Relaxed structures: Ima2 Ca2Al2O5(010) on Pca21 HfO2(110)

1 cell of Ca2Al2O5(010) on 2 of HfO2(110), with [001] along [001]; the film is strained by +0.7% and −3.4% in the plane and +0.5% along its normal. The learned potential PET-MAD placed the film on the substrate, for up to three pairs of terminations. DFT then relaxed up to 6 Å on each side of the interface, with the rest of the substrate held and the rest of the film rigid, and the same atoms of each slab alone.

The strained slab of Ima2 Ca2Al2O5(010) alone (28 Al, 28 Ca and 70 O atoms), relaxed in r2SCAN+rVV10:
126
Lattice="5.0371 0 0 0 14.4806 0 0 0 32" pbc="T T F"
O 2.723 6.593 6.819
O 2.878 13.717 6.796
O 3.356 10.196 7.098
O 1.219 4.406 7.528
Ca 3.94 4.907 7.53
O 1.253 1.263 7.579
Al 1.733 10.284 7.556
Ca 3.969 0.863 7.658
Ca 3.9 8.213 7.892
Ca 3.962 12.143 7.915
Al 1.546 6.156 8.006
O 1.244 11.876 8.014
Al 1.588 13.881 7.98
Al 1.597 2.843 8.229
O 1.103 8.847 8.2
O 3.368 2.913 8.529
O 0.049 6.369 8.978
O 0.101 13.919 9.124
O 2.571 6.239 9.417
O 2.619 13.957 9.407
O 0.879 2.882 9.844
Al 4.16 2.895 10.144
O 3.814 8.522 10.275
O 3.831 11.677 10.254
Ca 1.392 8.083 10.363
Ca 1.417 12.193 10.43
Al 3.9 6.505 10.584
Al 3.927 13.752 10.588
Ca 1.416 0.859 10.763
Ca 1.411 4.881 10.807
O 3.863 1.352 10.9
O 3.894 4.442 10.9
Al 4.156 10.107 10.965
O 0.876 10.123 11.295
O 0.186 6.641 11.851
O 0.178 13.601 11.886
O 2.703 6.637 12.009
O 2.701 13.593 11.999
O 3.407 10.121 12.583
Al 1.657 10.121 12.894
O 1.34 1.305 13.008
O 1.341 4.456 13.005
Ca 3.949 0.816 13.16
Ca 3.95 4.945 13.161
Al 1.406 6.5 13.294
Al 1.406 13.742 13.296
Ca 3.95 8.056 13.429
Ca 3.95 12.186 13.43
O 1.339 8.546 13.584
O 1.341 11.696 13.586
Al 1.657 2.881 13.697
O 3.407 2.881 14.008
O 2.672 6.358 14.637
O 2.672 13.884 14.638
O 0.154 6.357 14.661
O 0.153 13.885 14.66
O 0.889 2.881 15.291
Al 4.175 2.881 15.602
O 3.859 8.545 15.716
O 3.859 11.696 15.713
Ca 1.431 8.057 15.868
Ca 1.432 12.186 15.869
Al 3.925 6.501 16.004
Al 3.925 13.74 16.003
Ca 1.431 0.816 16.137
Ca 1.432 4.946 16.138
O 3.857 1.306 16.292
O 3.859 4.455 16.294
Al 4.176 10.121 16.405
O 0.889 10.121 16.716
O 0.154 6.644 17.346
O 0.153 13.598 17.346
O 2.671 6.644 17.368
O 2.673 13.597 17.369
O 3.407 10.121 17.999
Al 1.657 10.121 18.311
O 1.34 1.305 18.424
O 1.341 4.456 18.421
Ca 3.949 0.816 18.576
Ca 3.95 4.945 18.578
Al 1.406 6.5 18.711
Al 1.406 13.742 18.712
Ca 3.95 8.056 18.846
Ca 3.95 12.186 18.846
O 1.339 8.546 19
O 1.341 11.696 19.002
Al 1.657 2.881 19.113
O 3.407 2.881 19.424
O 2.697 6.353 20.003
O 2.697 13.889 20.004
O 0.178 6.357 20.123
O 0.177 13.883 20.123
O 0.878 2.882 20.714
Al 4.157 2.882 21.038
O 3.873 8.572 21.102
O 3.871 11.673 21.099
Ca 1.414 8.106 21.232
Ca 1.414 12.139 21.234
Al 3.915 6.491 21.415
Al 3.916 13.745 21.416
Ca 1.412 0.822 21.596
Ca 1.411 4.939 21.599
O 3.826 1.304 21.734
O 3.826 4.461 21.733
Al 4.15 10.123 21.847
O 0.866 10.123 22.153
O 2.606 6.73 22.599
O 2.606 13.513 22.6
O 0.081 6.648 22.93
O 0.082 13.588 22.925
O 3.353 10.124 23.459
Al 1.583 10.125 23.77
O 1.204 1.332 23.901
O 1.201 4.411 23.894
Al 1.56 6.719 24.009
Al 1.56 13.533 24.011
Ca 3.931 0.908 24.095
Ca 3.929 4.851 24.097
Al 1.744 2.874 24.432
Ca 3.944 8.093 24.36
O 1.222 8.539 24.431
O 1.224 11.706 24.438
Ca 3.945 12.151 24.37
O 3.375 2.878 24.894
O 2.799 6.439 25.206
O 2.802 13.803 25.206

The interface (28 Al, 28 Ca, 40 Hf and 150 O atoms), relaxed in r2SCAN+rVV10:
246
Lattice="5.0371 0 0 0 14.4806 0 0 0 51.2" pbc="T T F"
O 2.795 5.448 6.852
O 2.795 12.689 6.852
Hf 2.341 3.586 7.618
Hf 2.341 10.826 7.618
O 1.345 1.646 7.739
O 3.802 1.599 7.737
O 3.802 8.839 7.737
O 1.345 8.886 7.739
Hf 2.594 7.216 7.786
Hf 2.594 14.456 7.786
O 0.573 4.338 7.898
O 0.573 11.579 7.898
O 1.236 6.777 9.239
O 1.236 14.017 9.239
O 3.14 4.017 9.324
O 3.14 11.258 9.324
Hf 0.006 1.331 9.362
O 3.785 6.713 9.393
Hf 0.006 8.572 9.362
O 3.785 13.953 9.393
Hf 0.004 5.002 9.679
Hf 0.004 12.242 9.679
O 0.665 3.06 10.2
O 0.665 10.3 10.2
O 3.188 1.602 10.556
O 3.188 8.843 10.556
Hf 2.492 6.926 11.138
Hf 2.492 14.167 11.138
Hf 2.506 3.368 11.269
Hf 2.506 10.608 11.269
O 0.689 0.696 11.445
O 1.266 5.207 11.392
O 0.689 7.936 11.445
O 1.266 12.447 11.392
O 3.778 5.075 11.494
O 3.778 12.315 11.494
O 3.213 0.195 12.942
O 1.261 3.036 12.907
O 3.213 7.435 12.942
O 1.261 10.276 12.907
O 3.779 2.921 13.017
O 3.779 10.162 13.017
Hf 0.003 4.745 13.163
Hf 0.003 11.985 13.163
Hf 0.003 1.247 13.29
Hf 0.003 8.488 13.29
O 0.694 6.545 13.796
O 0.694 13.785 13.796
O 3.213 5.05 14.229
O 3.213 12.291 14.229
Hf 2.522 3.107 14.735
Hf 2.522 10.348 14.735
Hf 2.522 6.85 14.863
Hf 2.522 14.091 14.863
O 1.261 1.434 15.008
O 1.261 8.674 15.008
O 3.779 1.319 15.118
O 0.694 4.16 15.083
O 3.779 8.559 15.118
O 0.694 11.401 15.083
O 1.261 6.509 16.524
O 1.261 13.749 16.524
O 3.213 3.668 16.559
O 3.779 6.394 16.634
O 3.213 10.908 16.559
O 3.779 13.635 16.634
Hf 0.003 0.978 16.78
Hf 0.003 8.218 16.78
Hf 0.003 4.721 16.907
Hf 0.003 11.961 16.907
O 0.694 2.778 17.413
O 0.694 10.018 17.413
O 3.213 1.283 17.846
O 3.213 8.523 17.846
Hf 2.522 6.581 18.352
Hf 2.522 13.821 18.352
Hf 2.522 3.083 18.48
Hf 2.522 10.323 18.48
O 1.261 4.907 18.625
O 1.261 12.147 18.625
O 0.694 0.393 18.7
O 3.779 4.792 18.736
O 0.694 7.634 18.7
O 3.779 12.032 18.736
O 1.271 10.027 20.12
O 1.249 2.772 20.156
O 3.183 7.055 20.162
O 3.216 14.319 20.17
O 3.748 2.693 20.317
O 3.774 9.925 20.312
Hf 0.009 4.454 20.402
Hf 0.049 11.671 20.395
Hf 5.007 0.981 20.487
Hf 4.958 8.144 20.483
O 0.7 6.229 20.953
O 0.712 13.527 20.98
O 3.414 4.827 21.83
O 3.506 12.021 21.822
Hf 2.547 2.873 22.11
O 1.152 8.458 22.113
Hf 2.553 9.974 22.055
Hf 2.438 13.771 22.131
O 3.679 0.996 22.262
O 1.212 1.222 22.255
Hf 2.307 6.607 22.263
O 3.668 8.148 22.25
O 0.983 11.241 22.347
O 0.827 3.945 22.421
O 0.828 6.425 23.645
O 3.781 10.142 23.717
O 1.106 13.496 23.699
Hf 4.951 0.596 23.797
Hf 4.769 11.893 23.836
O 3.405 3.109 23.932
Hf 4.632 4.835 23.863
Hf 4.758 8.178 24.032
O 3.595 13.557 23.976
O 3.385 6.382 24.107
O 1.432 8.937 24.707
O 4.844 1.115 25.594
O 0.026 4.685 25.819
O 4.881 11.845 25.819
O 4.349 8.373 26.057
Ca 3.667 2.844 26.448
Al 1.085 8.625 26.409
Ca 3.652 13.659 26.722
O 1.477 2.605 26.808
O 1.375 13.837 26.804
Ca 3.67 6.439 27.07
Al 1.086 4.267 27.203
O 1.306 10.165 27.236
Ca 3.691 10.298 27.195
Al 1.07 12.063 27.217
Al 0.863 1.004 27.268
O 1.535 7.235 27.332
O 4.215 1.065 27.881
O 2.526 4.675 28.117
O 2.494 12.1 28.335
O 5.001 4.476 28.496
O 4.935 12.159 28.501
O 1.619 1.056 28.976
Al 3.345 1.093 29.368
O 3.797 6.728 29.406
O 3.795 9.818 29.385
Ca 1.163 6.316 29.456
Ca 1.127 10.372 29.619
Al 3.673 4.697 29.724
Al 3.655 12.046 29.766
Ca 1.094 3.059 29.95
Ca 1.109 13.563 29.908
O 3.627 2.67 30.076
Al 3.432 8.284 30.126
O 3.665 14.009 30.112
O 1.681 8.315 30.465
O 2.343 4.865 30.993
O 4.871 4.826 31.146
O 2.369 11.786 31.056
O 4.886 11.798 31.132
O 4.165 8.32 31.74
Al 0.878 8.32 32.051
O 1.195 2.655 32.162
O 1.195 13.984 32.165
Ca 3.622 3.144 32.318
Ca 3.623 13.496 32.317
Al 1.129 4.699 32.451
Al 1.129 11.941 32.453
Ca 3.623 6.255 32.586
Ca 3.622 10.385 32.587
O 1.197 6.745 32.74
O 1.195 9.895 32.743
Al 0.878 1.08 32.853
O 4.165 1.08 33.165
O 2.381 4.556 33.818
O 4.9 4.557 33.794
O 2.383 12.084 33.817
O 4.9 12.083 33.795
O 1.646 1.08 34.448
Al 3.397 1.08 34.759
O 3.713 6.744 34.873
O 3.713 9.895 34.87
Ca 1.105 6.255 35.025
Ca 1.104 10.384 35.026
Al 3.648 4.7 35.161
Al 3.648 11.939 35.16
Ca 1.103 3.144 35.295
Ca 1.104 13.495 35.294
O 3.715 13.985 35.449
O 3.713 2.654 35.451
Al 3.397 8.32 35.562
O 1.646 8.32 35.873
O 2.382 4.843 36.503
O 4.901 4.843 36.525
O 2.382 11.797 36.502
O 4.899 11.796 36.526
O 4.165 8.32 37.156
Al 0.878 8.32 37.467
O 1.195 2.655 37.578
O 1.195 13.984 37.581
Ca 3.622 3.144 37.734
Ca 3.623 13.496 37.733
Al 1.129 4.699 37.868
Al 1.129 11.941 37.869
Ca 3.623 6.255 38.002
Ca 3.622 10.385 38.003
O 1.197 6.745 38.157
O 1.195 9.895 38.159
Al 0.878 1.08 38.27
O 4.165 1.08 38.581
O 4.875 4.552 39.16
O 4.875 12.087 39.161
O 2.357 4.556 39.28
O 2.358 12.082 39.279
O 1.657 1.081 39.871
Al 3.416 1.08 40.195
O 3.7 6.77 40.259
O 3.701 9.871 40.256
Ca 1.122 6.305 40.389
Ca 1.121 10.337 40.391
Al 3.657 4.69 40.572
Al 3.656 11.944 40.572
Ca 1.125 3.137 40.756
Ca 1.124 13.502 40.753
O 3.746 2.66 40.89
O 3.747 13.983 40.891
Al 3.422 8.322 41.004
O 1.669 8.322 41.31
O 4.966 4.929 41.756
O 4.966 11.712 41.757
O 2.454 4.846 42.087
O 2.453 11.787 42.082
O 4.22 8.323 42.616
Al 0.952 8.323 42.927
O 1.335 2.61 43.051
O 1.331 14.012 43.058
Al 0.975 4.918 43.166
Al 0.975 11.731 43.168
Ca 3.643 3.05 43.254
Ca 3.642 13.587 43.252
Ca 3.628 6.292 43.517
Ca 3.627 10.35 43.527
Al 0.791 1.073 43.589
O 1.313 6.738 43.588
O 1.312 9.905 43.594
O 4.197 1.077 44.05
O 4.773 4.637 44.363
O 4.771 12.001 44.363
